Relaxed structures from a DFT study of these cases:
- a 2-atom Co cluster on TiN(111), with a full layer of O in the places of the next N
- a single Co adatom on TiN(111), with a full layer of O in the places of the next N
- a 3-atom Co cluster on TiN(111), with a full layer of O in the places of the next N
- a 4-atom Co cluster on TiN(111), with a full layer of O in the places of the next N
- a 5-atom Co cluster on TiN(111), with a full layer of O in the places of the next N
- a 6-atom Co cluster on TiN(111), with a full layer of O in the places of the next N

They can include metastable forms and reference structures, such as a clean host or a free molecule. Learned potentials proposed many of the starting structures, and made any amorphous part.

A slab (Co4N36O24Ti48, net moment 8.8 μB), relaxed in r2SCAN+rVV10 with the first 48 atoms held:
112
Lattice="10.3475 0 0 -5.1737 8.9612 0 0 0 27.7" pbc="T T F"
O 1.725 0 2
O 6.898 0 2
O -0.862 1.494 2
O 4.311 1.494 2
O 1.725 2.987 2
O 6.898 2.987 2
O -0.862 4.481 2
O 4.311 4.481 2
O -3.449 5.974 2
O 1.725 5.974 2
O -0.862 7.468 2
O 4.311 7.468 2
Ti 3.449 0 2.95
Ti 8.623 0 2.95
Ti 0.862 1.494 2.95
Ti 6.036 1.494 2.95
Ti -1.725 2.987 2.95
Ti 3.449 2.987 2.95
Ti 0.862 4.481 2.95
Ti 6.036 4.481 2.95
Ti -1.725 5.974 2.95
Ti 3.449 5.974 2.95
Ti -4.312 7.468 2.95
Ti 0.862 7.468 2.95
N 0 0 4.17
N 5.174 0 4.17
N 2.587 1.494 4.17
N 7.761 1.494 4.17
N 0 2.987 4.17
N 5.174 2.987 4.17
N -2.587 4.481 4.17
N 2.587 4.481 4.17
N 0 5.974 4.17
N 5.174 5.974 4.17
N -2.587 7.468 4.17
N 2.587 7.468 4.17
Ti 1.725 0 5.389
Ti 6.898 0 5.389
Ti -0.862 1.494 5.389
Ti 4.311 1.494 5.389
Ti 1.725 2.987 5.389
Ti 6.898 2.987 5.389
Ti -0.862 4.481 5.389
Ti 4.311 4.481 5.389
Ti -3.449 5.974 5.389
Ti 1.725 5.974 5.389
Ti -0.862 7.468 5.389
Ti 4.311 7.468 5.389
N 3.458 0 6.611
N 8.619 0.006 6.61
N 0.858 1.501 6.611
N 6.036 1.491 6.614
N 3.447 2.983 6.613
N 8.62 2.99 6.614
N 0.86 4.48 6.614
N 6.035 4.475 6.608
N -1.717 5.974 6.61
N 3.445 5.971 6.608
N -4.31 7.471 6.603
N 0.866 7.466 6.614
Ti 10.347 -0.001 7.812
Ti 2.578 1.478 7.828
Ti -0.01 2.989 7.845
Ti 5.171 2.983 7.835
Ti -2.592 4.492 7.829
Ti 2.584 4.477 7.835
Ti 5.176 5.978 7.807
Ti -2.587 7.467 7.812
Ti 2.599 7.469 7.83
Ti 0.005 8.954 7.845
Ti 7.761 1.499 7.851
Ti 0.005 5.978 7.85
N 1.732 0.013 9.043
N 4.302 4.464 9.048
N -3.44 5.964 9.037
N 4.298 7.471 9.037
N 6.897 0.001 9.077
N -0.864 1.507 9.068
N 4.312 1.495 9.075
N 1.725 2.988 9.075
N 6.901 2.982 9.071
N -0.861 4.48 9.077
N 1.718 5.974 9.072
N -0.85 7.473 9.068
Ti 6.035 7.467 10.112
Ti 8.606 0.039 10.245
Ti 6.012 4.442 10.221
Ti 3.428 5.935 10.22
Ti -1.682 5.98 10.245
Ti 3.487 0.006 10.269
Ti 0.848 1.53 10.269
Ti 6.041 1.494 10.331
Ti -1.74 3.014 10.318
Ti 3.433 2.957 10.327
Ti 0.861 4.486 10.332
Ti 0.894 7.468 10.318
O 2.559 1.445 11.283
O 7.762 1.5 11.265
O -0.005 2.992 11.262
O 5.165 2.99 11.254
O 2.593 4.475 11.254
O 0.005 5.978 11.265
O 5.178 5.981 11.275
O -2.62 7.479 11.348
O -5.148 8.938 11.348
O 0.006 8.959 11.262
O 7.705 4.562 11.368
O 2.685 7.461 11.368
Co 6.842 5.927 12.605
Co 4.299 7.395 12.606
Co -3.849 8.269 12.763
Co 5.647 6.794 14.376

A slab (Co4N36O24Ti48, net moment 8.1 μB), relaxed in RPBE with the first 48 atoms held:
112
Lattice="10.3475 0 0 -5.1737 8.9612 0 0 0 27.7" pbc="T T F"
O 1.725 0 2
O 6.898 0 2
O -0.862 1.494 2
O 4.311 1.494 2
O 1.725 2.987 2
O 6.898 2.987 2
O -0.862 4.481 2
O 4.311 4.481 2
O -3.449 5.974 2
O 1.725 5.974 2
O -0.862 7.468 2
O 4.311 7.468 2
Ti 3.449 0 2.95
Ti 8.623 0 2.95
Ti 0.862 1.494 2.95
Ti 6.036 1.494 2.95
Ti -1.725 2.987 2.95
Ti 3.449 2.987 2.95
Ti 0.862 4.481 2.95
Ti 6.036 4.481 2.95
Ti -1.725 5.974 2.95
Ti 3.449 5.974 2.95
Ti -4.312 7.468 2.95
Ti 0.862 7.468 2.95
N 0 0 4.17
N 5.174 0 4.17
N 2.587 1.494 4.17
N 7.761 1.494 4.17
N 0 2.987 4.17
N 5.174 2.987 4.17
N -2.587 4.481 4.17
N 2.587 4.481 4.17
N 0 5.974 4.17
N 5.174 5.974 4.17
N -2.587 7.468 4.17
N 2.587 7.468 4.17
Ti 1.725 0 5.389
Ti 6.898 0 5.389
Ti -0.862 1.494 5.389
Ti 4.311 1.494 5.389
Ti 1.725 2.987 5.389
Ti 6.898 2.987 5.389
Ti -0.862 4.481 5.389
Ti 4.311 4.481 5.389
Ti -3.449 5.974 5.389
Ti 1.725 5.974 5.389
Ti -0.862 7.468 5.389
Ti 4.311 7.468 5.389
N 3.454 0.003 6.642
N 0.862 1.493 6.643
N 6.039 1.497 6.643
N -1.725 2.986 6.643
N 3.449 2.99 6.644
N 0.859 4.475 6.644
N 6.036 4.486 6.642
N -1.722 5.976 6.644
N 3.444 5.974 6.644
N -4.311 7.472 6.643
N 0.865 7.463 6.644
N 3.447 8.958 6.64
Ti 10.336 0.007 7.888
Ti 2.587 1.496 7.881
Ti 7.772 1.487 7.888
Ti -0.005 2.979 7.888
Ti 5.178 2.992 7.87
Ti -2.585 4.481 7.881
Ti 2.578 4.484 7.891
Ti 0.007 5.968 7.891
Ti 5.167 5.984 7.875
Ti -2.584 7.474 7.871
Ti 2.59 7.473 7.891
Ti 0.012 8.96 7.875
N -0.861 1.497 9.137
N 4.298 1.495 9.129
N 1.73 2.995 9.139
N 6.89 2.995 9.125
N -0.858 4.489 9.139
N 4.313 4.477 9.138
N -3.442 5.963 9.128
N 1.726 5.977 9.144
N -0.866 7.468 9.138
N 4.311 7.461 9.132
N -3.438 8.958 9.125
N 1.719 8.958 9.132
Ti 8.623 0 10.303
Ti 0.883 1.494 10.321
Ti 6.003 1.491 10.33
Ti -1.735 3.005 10.321
Ti 6.05 7.438 10.33
Ti 3.442 2.991 10.414
Ti 0.87 4.494 10.384
Ti 6.029 4.485 10.416
Ti -1.718 5.97 10.414
Ti 3.452 5.96 10.367
Ti 0.848 7.463 10.367
Ti -1.718 8.957 10.416
O 5.171 0.008 11.371
O 2.596 1.489 11.373
O 7.7 1.527 11.425
O 5.173 2.993 11.368
O 2.59 4.476 11.382
O 7.752 4.486 11.373
O -0.006 5.975 11.382
O 5.181 5.976 11.371
O -2.581 7.47 11.368
O -5.114 8.925 11.425
O 0.005 2.995 11.502
O 2.586 7.466 11.516
Co -0.418 2.263 13.23
Co 10.123 0.059 13.327
Co 7.924 1.329 13.326
Co 2.915 8.037 13.331

A slab (Co4N36O24Ti48, net moment 8.5 μB), relaxed in RPBE with the first 48 atoms held:
112
Lattice="10.3475 0 0 -5.1737 8.9612 0 0 0 27.7" pbc="T T F"
O 1.725 0 2
O 6.898 0 2
O -0.862 1.494 2
O 4.311 1.494 2
O 1.725 2.987 2
O 6.898 2.987 2
O -0.862 4.481 2
O 4.311 4.481 2
O -3.449 5.974 2
O 1.725 5.974 2
O -0.862 7.468 2
O 4.311 7.468 2
Ti 3.449 0 2.95
Ti 8.623 0 2.95
Ti 0.862 1.494 2.95
Ti 6.036 1.494 2.95
Ti -1.725 2.987 2.95
Ti 3.449 2.987 2.95
Ti 0.862 4.481 2.95
Ti 6.036 4.481 2.95
Ti -1.725 5.974 2.95
Ti 3.449 5.974 2.95
Ti -4.312 7.468 2.95
Ti 0.862 7.468 2.95
N 0 0 4.17
N 5.174 0 4.17
N 2.587 1.494 4.17
N 7.761 1.494 4.17
N 0 2.987 4.17
N 5.174 2.987 4.17
N -2.587 4.481 4.17
N 2.587 4.481 4.17
N 0 5.974 4.17
N 5.174 5.974 4.17
N -2.587 7.468 4.17
N 2.587 7.468 4.17
Ti 1.725 0 5.389
Ti 6.898 0 5.389
Ti -0.862 1.494 5.389
Ti 4.311 1.494 5.389
Ti 1.725 2.987 5.389
Ti 6.898 2.987 5.389
Ti -0.862 4.481 5.389
Ti 4.311 4.481 5.389
Ti -3.449 5.974 5.389
Ti 1.725 5.974 5.389
Ti -0.862 7.468 5.389
Ti 4.311 7.468 5.389
N 8.62 0.004 6.644
N 0.857 1.499 6.645
N 6.038 1.488 6.647
N 3.448 2.985 6.641
N 8.619 2.988 6.647
N 0.856 4.48 6.647
N 6.037 4.478 6.638
N -1.72 5.974 6.644
N 3.446 5.974 6.638
N -4.309 7.473 6.635
N 0.865 7.465 6.647
N -1.717 8.959 6.645
Ti 2.581 1.484 7.871
Ti 7.766 1.495 7.908
Ti -0.011 2.987 7.896
Ti 5.175 2.983 7.875
Ti -2.589 4.49 7.884
Ti 2.582 4.479 7.875
Ti -0.002 5.979 7.908
Ti 5.177 5.981 7.864
Ti -2.588 7.465 7.873
Ti 2.595 7.471 7.884
Ti 0.005 8.952 7.896
Ti 5.171 8.959 7.873
N 1.733 0.015 9.115
N -0.862 1.504 9.149
N 4.315 1.494 9.141
N 1.723 2.99 9.141
N 6.904 2.975 9.137
N 4.3 4.461 9.104
N -3.439 5.967 9.113
N 1.711 5.973 9.137
N -0.854 7.474 9.149
N 4.3 7.474 9.113
N -0.868 4.483 9.157
N 1.729 8.958 9.157
Ti -4.311 7.469 10.231
Ti 6.019 4.444 10.287
Ti 3.426 5.941 10.287
Ti 3.473 0.002 10.374
Ti 8.627 0.019 10.365
Ti 0.852 1.515 10.374
Ti 6.045 1.491 10.42
Ti 3.438 2.968 10.414
Ti 8.612 3.003 10.414
Ti 0.856 4.487 10.42
Ti -1.71 5.987 10.364
Ti 0.881 7.466 10.414
O 5.18 0.002 11.384
O 2.583 1.487 11.376
O 7.763 1.497 11.389
O -0.001 2.993 11.384
O 5.166 2.987 11.365
O 2.591 4.474 11.365
O 5.155 5.942 11.388
O 0.002 5.978 11.389
O 7.697 4.545 11.513
O 2.674 7.444 11.513
O -2.638 7.524 11.469
O -5.1 8.945 11.469
Co 6.65 5.608 12.905
Co 4.118 7.069 12.905
Co -4.026 7.964 12.941
Co 5.492 6.526 14.568

A slab (Co5N36O24Ti48, net moment 11 μB), relaxed in r2SCAN+rVV10 with the first 48 atoms held:
113
Lattice="10.3475 0 0 -5.1737 8.9612 0 0 0 27.7" pbc="T T F"
O 1.725 0 2
O 6.898 0 2
O -0.862 1.494 2
O 4.311 1.494 2
O 1.725 2.987 2
O 6.898 2.987 2
O -0.862 4.481 2
O 4.311 4.481 2
O -3.449 5.974 2
O 1.725 5.974 2
O -0.862 7.468 2
O 4.311 7.468 2
Ti 3.449 0 2.95
Ti 8.623 0 2.95
Ti 0.862 1.494 2.95
Ti 6.036 1.494 2.95
Ti -1.725 2.987 2.95
Ti 3.449 2.987 2.95
Ti 0.862 4.481 2.95
Ti 6.036 4.481 2.95
Ti -1.725 5.974 2.95
Ti 3.449 5.974 2.95
Ti -4.312 7.468 2.95
Ti 0.862 7.468 2.95
N 0 0 4.17
N 5.174 0 4.17
N 2.587 1.494 4.17
N 7.761 1.494 4.17
N 0 2.987 4.17
N 5.174 2.987 4.17
N -2.587 4.481 4.17
N 2.587 4.481 4.17
N 0 5.974 4.17
N 5.174 5.974 4.17
N -2.587 7.468 4.17
N 2.587 7.468 4.17
Ti 1.725 0 5.389
Ti 6.898 0 5.389
Ti -0.862 1.494 5.389
Ti 4.311 1.494 5.389
Ti 1.725 2.987 5.389
Ti 6.898 2.987 5.389
Ti -0.862 4.481 5.389
Ti 4.311 4.481 5.389
Ti -3.449 5.974 5.389
Ti 1.725 5.974 5.389
Ti -0.862 7.468 5.389
Ti 4.311 7.468 5.389
N 3.448 0.002 6.609
N 0.858 1.494 6.611
N 6.035 1.494 6.609
N 3.451 2.991 6.611
N 8.623 2.984 6.611
N 0.864 4.478 6.61
N 6.042 4.483 6.611
N -1.722 5.975 6.61
N 3.451 5.972 6.611
N -4.312 7.469 6.609
N 0.86 7.466 6.61
N 3.444 8.958 6.61
Ti 5.173 0.002 7.825
Ti 2.583 1.501 7.811
Ti 7.76 1.488 7.834
Ti -0.004 2.992 7.838
Ti 5.18 2.994 7.825
Ti -2.575 4.479 7.824
Ti 2.584 4.486 7.838
Ti 0.007 5.963 7.84
Ti 5.179 5.972 7.833
Ti -2.588 7.469 7.825
Ti 2.582 7.457 7.824
Ti 5.165 8.959 7.825
N -0.869 7.481 9.048
N 6.903 0.012 9.06
N -0.859 1.494 9.057
N 4.317 1.486 9.061
N 1.727 2.984 9.06
N 6.893 2.985 9.065
N -0.865 4.477 9.066
N 4.31 4.478 9.057
N 1.73 5.975 9.066
N 6.886 5.976 9.06
N 4.316 7.472 9.065
N -3.444 8.953 9.061
Ti 8.615 2.973 10.246
Ti 0.86 4.486 10.237
Ti -1.736 5.995 10.219
Ti 3.467 5.975 10.246
Ti 0.852 7.489 10.22
Ti 3.451 0.001 10.322
Ti 8.637 0.028 10.275
Ti 0.879 1.47 10.261
Ti 6.043 1.498 10.33
Ti 3.463 2.961 10.262
Ti 6.008 4.484 10.275
Ti 6.032 7.465 10.331
O 5.171 0.007 11.249
O 2.588 1.492 11.246
O 5.179 2.983 11.248
O -2.59 7.474 11.249
O 5.175 8.955 11.248
O 7.756 1.492 11.258
O 0.016 2.932 11.318
O 2.627 4.44 11.318
O 7.739 4.496 11.338
O -0.027 6.023 11.275
O 5.178 5.979 11.258
O 2.585 7.495 11.338
Co 0.05 3.517 13.13
Co -1.982 4.607 13.121
Co 2.102 4.701 13.129
Co 2.175 7.007 13.122
Co 0.073 5.849 13.238

A slab (Co5N36O24Ti48, net moment 11.5 μB), relaxed in r2SCAN+rVV10 with the first 48 atoms held:
113
Lattice="10.3475 0 0 -5.1737 8.9612 0 0 0 27.7" pbc="T T F"
O 1.725 0 2
O 6.898 0 2
O -0.862 1.494 2
O 4.311 1.494 2
O 1.725 2.987 2
O 6.898 2.987 2
O -0.862 4.481 2
O 4.311 4.481 2
O -3.449 5.974 2
O 1.725 5.974 2
O -0.862 7.468 2
O 4.311 7.468 2
Ti 3.449 0 2.95
Ti 8.623 0 2.95
Ti 0.862 1.494 2.95
Ti 6.036 1.494 2.95
Ti -1.725 2.987 2.95
Ti 3.449 2.987 2.95
Ti 0.862 4.481 2.95
Ti 6.036 4.481 2.95
Ti -1.725 5.974 2.95
Ti 3.449 5.974 2.95
Ti -4.312 7.468 2.95
Ti 0.862 7.468 2.95
N 0 0 4.17
N 5.174 0 4.17
N 2.587 1.494 4.17
N 7.761 1.494 4.17
N 0 2.987 4.17
N 5.174 2.987 4.17
N -2.587 4.481 4.17
N 2.587 4.481 4.17
N 0 5.974 4.17
N 5.174 5.974 4.17
N -2.587 7.468 4.17
N 2.587 7.468 4.17
Ti 1.725 0 5.389
Ti 6.898 0 5.389
Ti -0.862 1.494 5.389
Ti 4.311 1.494 5.389
Ti 1.725 2.987 5.389
Ti 6.898 2.987 5.389
Ti -0.862 4.481 5.389
Ti 4.311 4.481 5.389
Ti -3.449 5.974 5.389
Ti 1.725 5.974 5.389
Ti -0.862 7.468 5.389
Ti 4.311 7.468 5.389
N 3.45 0 6.613
N 8.624 0.001 6.611
N 0.86 1.496 6.61
N 6.032 1.491 6.612
N 3.45 2.99 6.611
N 8.617 2.985 6.612
N 0.862 4.482 6.612
N 6.036 4.478 6.612
N -1.724 5.971 6.611
N 3.454 5.978 6.611
N -4.307 7.47 6.611
N 0.865 7.467 6.611
Ti 0.001 -0.001 7.831
Ti 2.586 1.496 7.825
Ti 7.751 1.488 7.838
Ti -0.009 2.993 7.825
Ti 5.176 2.984 7.84
Ti -2.587 4.483 7.833
Ti 2.587 4.49 7.823
Ti -0.005 5.983 7.838
Ti 5.184 5.977 7.831
Ti -2.575 7.461 7.834
Ti 2.586 7.47 7.831
Ti 0.001 8.949 7.836
N 1.714 0.007 9.055
N 6.902 0.005 9.067
N -0.855 1.491 9.063
N 4.313 1.505 9.061
N 1.732 2.976 9.062
N 6.902 2.993 9.068
N -0.861 4.474 9.058
N 4.312 4.472 9.063
N 1.731 5.971 9.057
N 6.892 5.972 9.062
N -0.866 7.474 9.057
N 4.301 7.468 9.059
Ti 3.434 0.033 10.22
Ti -1.722 5.973 10.206
Ti 0.865 7.464 10.206
Ti 8.635 0.02 10.281
Ti 0.857 1.495 10.328
Ti 6.051 1.513 10.278
Ti 3.452 2.992 10.33
Ti 8.627 2.957 10.273
Ti 0.879 4.45 10.258
Ti 6.018 4.479 10.284
Ti 3.478 5.951 10.268
Ti 6.004 7.468 10.259
O 0.005 0.004 11.254
O 5.141 0.028 11.341
O 2.581 1.5 11.255
O 7.755 1.485 11.262
O 0 2.994 11.254
O 5.169 2.985 11.259
O 2.584 4.485 11.25
O 0.025 5.934 11.286
O 5.187 5.979 11.259
O -2.625 7.512 11.312
O 2.621 7.453 11.339
O 7.77 4.462 11.36
Co -2.275 7.214 13.135
Co 2.019 7.337 13.133
Co -2.22 5.024 13.15
Co -0.089 6.246 13.191
Co -0.055 8.415 13.157

A slab (Co5N36O24Ti48, net moment 10.1 μB), relaxed in r2SCAN+rVV10 with the first 48 atoms held:
113
Lattice="10.3475 0 0 -5.1737 8.9612 0 0 0 27.7" pbc="T T F"
O 1.725 0 2
O 6.898 0 2
O -0.862 1.494 2
O 4.311 1.494 2
O 1.725 2.987 2
O 6.898 2.987 2
O -0.862 4.481 2
O 4.311 4.481 2
O -3.449 5.974 2
O 1.725 5.974 2
O -0.862 7.468 2
O 4.311 7.468 2
Ti 3.449 0 2.95
Ti 8.623 0 2.95
Ti 0.862 1.494 2.95
Ti 6.036 1.494 2.95
Ti -1.725 2.987 2.95
Ti 3.449 2.987 2.95
Ti 0.862 4.481 2.95
Ti 6.036 4.481 2.95
Ti -1.725 5.974 2.95
Ti 3.449 5.974 2.95
Ti -4.312 7.468 2.95
Ti 0.862 7.468 2.95
N 0 0 4.17
N 5.174 0 4.17
N 2.587 1.494 4.17
N 7.761 1.494 4.17
N 0 2.987 4.17
N 5.174 2.987 4.17
N -2.587 4.481 4.17
N 2.587 4.481 4.17
N 0 5.974 4.17
N 5.174 5.974 4.17
N -2.587 7.468 4.17
N 2.587 7.468 4.17
Ti 1.725 0 5.389
Ti 6.898 0 5.389
Ti -0.862 1.494 5.389
Ti 4.311 1.494 5.389
Ti 1.725 2.987 5.389
Ti 6.898 2.987 5.389
Ti -0.862 4.481 5.389
Ti 4.311 4.481 5.389
Ti -3.449 5.974 5.389
Ti 1.725 5.974 5.389
Ti -0.862 7.468 5.389
Ti 4.311 7.468 5.389
N 3.454 0.004 6.603
N 8.616 0.002 6.619
N 0.856 1.497 6.612
N 6.042 1.492 6.614
N 3.45 2.994 6.611
N 8.618 2.979 6.615
N 0.866 4.476 6.615
N 6.033 4.478 6.61
N -1.72 5.967 6.602
N 3.446 5.974 6.617
N 0.87 7.465 6.613
N 6.028 7.472 6.603
Ti 2.585 1.501 7.808
Ti -0.014 2.988 7.848
Ti 5.176 2.976 7.844
Ti 2.584 4.483 7.847
Ti 7.758 4.479 7.818
Ti 0.004 5.973 7.824
Ti 5.177 5.977 7.824
Ti -2.588 7.461 7.798
Ti 0.006 8.954 7.822
Ti 5.166 8.96 7.828
Ti 7.761 1.493 7.871
Ti 2.59 7.464 7.869
N 1.709 0.018 9.022
N 6.886 5.966 9.024
N -0.841 7.474 9.027
N 4.327 1.52 9.051
N 9.482 1.487 9.093
N 1.729 2.989 9.072
N 6.906 2.971 9.074
N -0.859 4.467 9.057
N 4.306 4.478 9.07
N 1.724 5.968 9.086
N 4.297 7.467 9.073
N 1.724 8.959 9.098
Ti 3.452 0.052 10.139
Ti -1.724 5.979 10.127
Ti 6.028 4.441 10.225
Ti 6.012 7.465 10.174
Ti 8.629 0.003 10.333
Ti 0.848 1.534 10.293
Ti 6.04 1.477 10.33
Ti 3.445 2.978 10.337
Ti 8.614 2.973 10.307
Ti 0.876 4.486 10.305
Ti 3.45 5.973 10.316
Ti 0.889 7.46 10.298
O -2.565 7.538 11.175
O 2.588 1.467 11.255
O 7.757 1.495 11.283
O -0.009 3.001 11.271
O 5.171 2.987 11.263
O 2.591 4.468 11.265
O 5.22 5.939 11.339
O 2.593 7.453 11.277
O -2.58 4.573 11.392
O -0.06 5.939 11.354
O -5.085 8.935 11.379
O -0.075 8.91 11.374
Co -3.751 8.218 12.734
Co -1.45 5.704 12.792
Co 6.587 5.785 12.774
Co -1.313 8.121 12.765
Co -2.592 6.982 14.311

A slab (Co5N36O24Ti48, net moment 10.1 μB), relaxed in r2SCAN+rVV10 with the first 48 atoms held:
113
Lattice="10.3475 0 0 -5.1737 8.9612 0 0 0 27.7" pbc="T T F"
O 1.725 0 2
O 6.898 0 2
O -0.862 1.494 2
O 4.311 1.494 2
O 1.725 2.987 2
O 6.898 2.987 2
O -0.862 4.481 2
O 4.311 4.481 2
O -3.449 5.974 2
O 1.725 5.974 2
O -0.862 7.468 2
O 4.311 7.468 2
Ti 3.449 0 2.95
Ti 8.623 0 2.95
Ti 0.862 1.494 2.95
Ti 6.036 1.494 2.95
Ti -1.725 2.987 2.95
Ti 3.449 2.987 2.95
Ti 0.862 4.481 2.95
Ti 6.036 4.481 2.95
Ti -1.725 5.974 2.95
Ti 3.449 5.974 2.95
Ti -4.312 7.468 2.95
Ti 0.862 7.468 2.95
N 0 0 4.17
N 5.174 0 4.17
N 2.587 1.494 4.17
N 7.761 1.494 4.17
N 0 2.987 4.17
N 5.174 2.987 4.17
N -2.587 4.481 4.17
N 2.587 4.481 4.17
N 0 5.974 4.17
N 5.174 5.974 4.17
N -2.587 7.468 4.17
N 2.587 7.468 4.17
Ti 1.725 0 5.389
Ti 6.898 0 5.389
Ti -0.862 1.494 5.389
Ti 4.311 1.494 5.389
Ti 1.725 2.987 5.389
Ti 6.898 2.987 5.389
Ti -0.862 4.481 5.389
Ti 4.311 4.481 5.389
Ti -3.449 5.974 5.389
Ti 1.725 5.974 5.389
Ti -0.862 7.468 5.389
Ti 4.311 7.468 5.389
N 0.871 1.491 6.611
N 6.028 1.498 6.605
N -1.72 2.995 6.6
N 3.446 2.99 6.619
N 0.87 4.484 6.611
N 6.028 4.487 6.612
N -1.727 5.981 6.612
N 3.449 5.97 6.617
N -4.308 7.464 6.616
N 0.86 7.467 6.612
N -1.729 8.959 6.618
N 3.455 8.958 6.603
Ti 0.005 -0.001 7.825
Ti 5.174 0.009 7.825
Ti 7.759 1.498 7.797
Ti 0.014 2.986 7.811
Ti 5.173 2.992 7.83
Ti 7.749 4.488 7.812
Ti -0.003 5.971 7.836
Ti 2.59 7.474 7.822
Ti 2.594 1.496 7.863
Ti 2.581 4.482 7.862
Ti 5.169 5.981 7.867
Ti -2.585 7.465 7.857
N -0.837 1.485 9.017
N 6.878 3.003 9.027
N -0.85 4.501 9.041
N 1.717 8.951 9.03
N 4.3 1.496 9.072
N 1.723 2.997 9.082
N 4.307 4.482 9.091
N -3.443 5.979 9.082
N 1.73 5.967 9.077
N 4.322 7.45 9.065
N -0.87 7.473 9.075
N -3.447 8.96 9.09
Ti -1.712 3.001 10.099
Ti 6.022 1.484 10.173
Ti 3.462 8.926 10.157
Ti 3.452 0.004 10.331
Ti 0.886 1.519 10.281
Ti 3.446 2.999 10.31
Ti 0.866 4.462 10.332
Ti 6.042 4.519 10.281
Ti -1.742 5.974 10.319
Ti 3.444 5.984 10.329
Ti 0.839 7.415 10.263
Ti -4.306 7.474 10.319
O 7.815 1.502 11.199
O 2.591 1.494 11.271
O -0.1 2.989 11.333
O -2.547 4.418 11.336
O 2.574 4.489 11.276
O -0.011 5.961 11.261
O 5.169 5.981 11.273
O -2.578 7.465 11.272
O 2.534 7.551 11.324
O 0.054 8.949 11.328
O 10.316 0.03 11.362
O 5.211 2.974 11.378
Co 6.848 0.232 12.584
Co 8.459 2.995 12.674
Co 9.298 0.765 12.854
Co 6.114 2.492 13.011
Co 7.721 1.477 14.324

A slab (Co5N36O24Ti48, net moment 11.1 μB), relaxed in RPBE with the first 48 atoms held:
113
Lattice="10.3475 0 0 -5.1737 8.9612 0 0 0 27.7" pbc="T T F"
O 1.725 0 2
O 6.898 0 2
O -0.862 1.494 2
O 4.311 1.494 2
O 1.725 2.987 2
O 6.898 2.987 2
O -0.862 4.481 2
O 4.311 4.481 2
O -3.449 5.974 2
O 1.725 5.974 2
O -0.862 7.468 2
O 4.311 7.468 2
Ti 3.449 0 2.95
Ti 8.623 0 2.95
Ti 0.862 1.494 2.95
Ti 6.036 1.494 2.95
Ti -1.725 2.987 2.95
Ti 3.449 2.987 2.95
Ti 0.862 4.481 2.95
Ti 6.036 4.481 2.95
Ti -1.725 5.974 2.95
Ti 3.449 5.974 2.95
Ti -4.312 7.468 2.95
Ti 0.862 7.468 2.95
N 0 0 4.17
N 5.174 0 4.17
N 2.587 1.494 4.17
N 7.761 1.494 4.17
N 0 2.987 4.17
N 5.174 2.987 4.17
N -2.587 4.481 4.17
N 2.587 4.481 4.17
N 0 5.974 4.17
N 5.174 5.974 4.17
N -2.587 7.468 4.17
N 2.587 7.468 4.17
Ti 1.725 0 5.389
Ti 6.898 0 5.389
Ti -0.862 1.494 5.389
Ti 4.311 1.494 5.389
Ti 1.725 2.987 5.389
Ti 6.898 2.987 5.389
Ti -0.862 4.481 5.389
Ti 4.311 4.481 5.389
Ti -3.449 5.974 5.389
Ti 1.725 5.974 5.389
Ti -0.862 7.468 5.389
Ti 4.311 7.468 5.389
N 3.45 -0.001 6.645
N 8.624 0.001 6.644
N 0.86 1.496 6.644
N 6.032 1.49 6.644
N 3.45 2.99 6.644
N 8.617 2.985 6.644
N 0.862 4.482 6.643
N 6.035 4.479 6.645
N -1.725 5.971 6.642
N 3.454 5.978 6.643
N -4.307 7.47 6.643
N 0.865 7.467 6.642
Ti 2.587 1.493 7.879
Ti 7.752 1.49 7.892
Ti -0.008 2.994 7.876
Ti 5.178 2.983 7.892
Ti -2.587 4.484 7.884
Ti 2.585 4.491 7.875
Ti -0.005 5.983 7.888
Ti 5.183 5.979 7.888
Ti -2.577 7.461 7.886
Ti 2.585 7.47 7.883
Ti -5.172 8.958 7.887
Ti 0.002 8.95 7.888
N 1.716 0.006 9.13
N 6.901 0.005 9.139
N -0.857 1.493 9.137
N 4.312 1.504 9.135
N 1.732 2.977 9.132
N 6.901 2.992 9.141
N -0.863 4.473 9.13
N 4.311 4.475 9.137
N 1.732 5.971 9.129
N 6.893 5.973 9.136
N -0.864 7.471 9.131
N 4.303 7.469 9.134
Ti 3.438 0.025 10.32
Ti 0.877 4.454 10.343
Ti -1.724 5.969 10.3
Ti 0.865 7.465 10.301
Ti 8.63 0.013 10.374
Ti 0.854 1.495 10.422
Ti 6.045 1.509 10.372
Ti 3.453 2.994 10.424
Ti 8.62 2.962 10.373
Ti 6.025 4.482 10.376
Ti 3.475 5.961 10.369
Ti 6.012 7.468 10.355
O 0.005 0.006 11.376
O 2.581 1.503 11.374
O 7.755 1.49 11.382
O 0.002 2.99 11.37
O 5.167 2.986 11.381
O 2.585 4.481 11.369
O 0.024 5.934 11.405
O 5.181 5.979 11.377
O 5.149 0.025 11.471
O -2.581 4.471 11.501
O -2.613 7.504 11.455
O 2.609 7.459 11.49
Co -0.185 6.233 13.32
Co -2.294 7.202 13.325
Co 1.958 7.381 13.313
Co -2.245 4.996 13.357
Co 0.002 8.466 13.36
